Relaxed crystal structures

Nb12Os4O (R32), no spin, relaxed in r2SCAN:
{"group": "R32", "cell": {"a": 7.409, "c": 17.702}, "sites": [["O", "3a", 0, 0, 0], ["Os", "6c", 0, 0, 0.1285], ["Os", "6c", 0, 0, 0.3755], ["Nb", "9d", 0.2699, 0, 0], ["Nb", "9e", 0.2462, 0, 0.5], ["Nb", "18f", 0.6659, 0.0889, 0.0852]]}
